Relaxed crystal structures

SrHSeBr (C2/m), relaxed in optB86b-vdW:
{"group": "C2/m", "cell": {"a": 12.421, "b": 4.645, "c": 8.272, "beta": 102.42}, "sites": [["Sr", "4i", 0.2313, 0, 0.2323], ["H", "4i", 0.4857, 0, 0.6422], ["Se", "4i", 0.3637, 0, 0.5997], ["Br", "4i", 0.125, 0, 0.8634]]}

CsSrBr3 (P4/mbm), relaxed in optB86b-vdW:
{"group": "P4/mbm", "cell": {"a": 8.138, "c": 6.041}, "sites": [["Sr", "2a", 0, 0, 0], ["Cs", "2c", 0, 0.5, 0.5], ["Br", "2b", 0, 0, 0.5], ["Br", "4g", 0.1804, 0.6804, 0]]}

SrIBr (Pnma), relaxed in optB86b-vdW:
{"group": "Pnma", "cell": {"a": 8.414, "b": 4.812, "c": 9.742}, "sites": [["Sr", "4c", 0.2731, 0.25, 0.1272], ["Br", "4c", 0.1447, 0.25, 0.4347], ["I", "4c", 0.0267, 0.25, 0.8326]]}

SrCaBr4 (P2/m), relaxed in optB86b-vdW:
{"group": "P2/m", "cell": {"a": 7.585, "b": 4.356, "c": 6.225, "beta": 90.32}, "sites": [["Sr", "1a", 0, 0, 0], ["Ca", "1e", 0.5, 0.5, 0], ["Br", "2m", 0.3464, 0, 0.2486], ["Br", "2n", 0.8203, 0.5, 0.258]]}

CsSrBr3 (Cmcm), relaxed in optB86b-vdW:
{"group": "Cmcm", "cell": {"a": 4.51, "b": 14.551, "c": 11.591}, "sites": [["Sr", "4a", 0, 0, 0], ["Cs", "4c", 0, 0.252, 0.25], ["Br", "4c", 0, 0.9454, 0.25], ["Br", "8f", 0, 0.6375, 0.4557]]}

RbSrBr3 (Cmcm), relaxed in optB86b-vdW:
{"group": "Cmcm", "cell": {"a": 4.462, "b": 14.39, "c": 11.266}, "sites": [["Sr", "4a", 0, 0, 0], ["Rb", "4c", 0, 0.2515, 0.25], ["Br", "4c", 0, 0.9294, 0.25], ["Br", "8f", 0, 0.6388, 0.4453]]}

Cs2SrCaBr6 (C2/m), relaxed in optB86b-vdW:
{"group": "C2/m", "cell": {"a": 14.562, "b": 4.401, "c": 11.38, "beta": 90.12}, "sites": [["Sr", "2a", 0, 0, 0], ["Ca", "2c", 0, 0, 0.5], ["Cs", "4i", 0.2527, 0, 0.2549], ["Br", "4i", 0.9497, 0, 0.2569], ["Br", "4i", 0.6396, 0, 0.0428], ["Br", "4i", 0.6296, 0, 0.4582]]}

Cs2SrCaBr6 (C2/m), relaxed in optB86b-vdW:
{"group": "I2/m", "cell": {"a": 8.284, "b": 8.06, "c": 11.417, "beta": 90.42}, "sites": [["Sr", "2a", 0, 0, 0], ["Ca", "2c", 0, 0, 0.5], ["Cs", "4i", 0.5055, 0, 0.2485], ["Br", "4i", 0.0717, 0, 0.2563], ["Br", "8j", 0.2567, 0.2544, 0.9614]]}

SrCaBr4 (P2/c), relaxed in optB88-vdW:
{"group": "P2/c", "cell": {"a": 6.827, "b": 8.175, "c": 7.458, "beta": 92.66}, "sites": [["Sr", "2f", 0.5, 0.666, 0.25], ["Ca", "2e", 0, 0.1475, 0.25], ["Br", "4g", 0.2387, 0.9031, 0.443], ["Br", "4g", 0.248, 0.3959, 0.4107]]}

SrCa2Br6 (P-31m), relaxed in optB88-vdW:
{"group": "P-31m", "cell": {"a": 7.333, "c": 6.573}, "sites": [["Sr", "1a", 0, 0, 0], ["Ca", "2d", "1/3", "2/3", 0.5], ["Br", "6k", 0.3503, 0, 0.2527]]}

BaSrCaBr6 (P312), relaxed in optB88-vdW:
{"group": "P312", "cell": {"a": 7.615, "c": 6.776}, "sites": [["Ba", "1a", 0, 0, 0], ["Sr", "1d", "1/3", "2/3", 0.5], ["Ca", "1f", "2/3", "1/3", 0.5], ["Br", "6l", 0.3637, 0.0142, 0.2548]]}

SrCaBr4 (P2/c), relaxed in optB86b-vdW:
{"group": "P2/c", "cell": {"a": 6.847, "b": 8.109, "c": 7.433, "beta": 93.06}, "sites": [["Sr", "2f", 0.5, 0.6697, 0.25], ["Ca", "2e", 0, 0.1493, 0.25], ["Br", "4g", 0.2387, 0.9049, 0.4458], ["Br", "4g", 0.2489, 0.3986, 0.4106]]}
